Relaxed point defects in YScC (R3)

Each is one defect in a periodic cell, named by the atoms that it adds and removes. Nearby atoms may have rearranged, and its site needn't be the most stable one. Unless it was free, the lattice is the bulk crystal's, which may come from another functional.

O in place of one C atom (C27OSc28Y28, net moment 8.2 μB), relaxed in r2SCAN:
84
Lattice="0 10.672 5.8377 9.2422 -5.336 5.8377 9.2422 5.336 -5.8377" pbc="T T T"
Y 11.912 3.038 -1.419
Y 5.92 4.179 -1.418
Y 9.244 5.337 -1.371
Y 9.904 8.797 -1.419
Sc 8.572 1.995 -1.183
Sc 12.475 6.426 -1.183
Sc 6.686 7.592 -1.183
C 12.455 1.15 0.022
C 3.227 1.161 0.026
C 6.64 2.239 0.046
C 15.87 2.214 0.025
C 13.231 4.631 0.045
C 4.014 4.652 0.023
C 7.865 9.144 0.046
C 11.267 10.211 0.021
C 8.637 12.637 0.026
C 9.848 3.328 0.051
C 7.203 5.822 0.051
C 10.685 6.864 0.051
Sc 7.173 0.45 1.236
Sc 16.403 0.438 1.208
Sc 1.423 1.589 1.208
Sc 10.66 1.576 1.242
Sc 4.635 2.683 1.2
Sc 13.851 2.674 1.2
Sc 5.28 5.995 1.242
Sc 14.514 5.985 1.237
Sc 11.795 8.443 1.243
Sc 6.05 9.577 1.238
Sc 9.251 10.657 1.201
Sc 9.91 13.987 1.208
Y 3.988 -0.774 1.428
Y 13.202 -0.79 1.42
Y 7.923 3.831 1.425
Y 17.166 3.84 1.428
Y 11.212 4.945 1.424
Y 1.96 4.975 1.42
Y 8.601 7.236 1.425
Y 12.574 11.828 1.42
Y 6.582 12.947 1.43
O 9.245 5.337 2.908
Y 11.923 -2.276 4.414
Y 5.908 -1.164 4.418
Y 9.232 0.009 4.447
Y 9.895 3.459 4.413
Y 7.293 5.712 4.412
Y 16.545 5.698 4.419
Y 1.312 6.826 4.413
Y 10.547 6.84 4.413
Y 4.637 8.012 4.446
Y 13.866 7.991 4.448
Y 5.283 11.479 4.418
Y 14.5 11.464 4.413
Sc 8.562 -3.343 4.644
Sc 12.472 1.107 4.625
Sc 6.663 2.258 4.613
Sc 13.204 4.641 4.613
Sc 3.966 4.657 4.626
Sc 7.869 9.113 4.612
Sc 17.104 9.087 4.644
Sc 11.296 10.249 4.625
Sc 2.069 10.269 4.643
C 9.851 -2.034 5.834
C 7.157 0.501 5.843
C 10.688 1.572 5.816
C 7.865 3.845 5.821
C 11.229 4.889 5.818
C 14.479 5.948 5.843
C 5.262 5.97 5.815
C 8.643 7.28 5.818
C 2.558 8.498 5.835
C 11.785 8.471 5.816
C 15.326 9.549 5.836
C 6.1 9.564 5.842
Sc 11.782 3.114 7.047
Sc 6.05 4.252 7.048
Sc 9.245 5.337 7.01
Sc 9.902 8.646 7.048
Y 8.582 1.895 7.26
Y 12.558 6.484 7.261
Y 6.595 7.633 7.259
C 9.248 -0.001 8.745
C 4.621 8.004 8.745
C 13.866 8.01 8.745
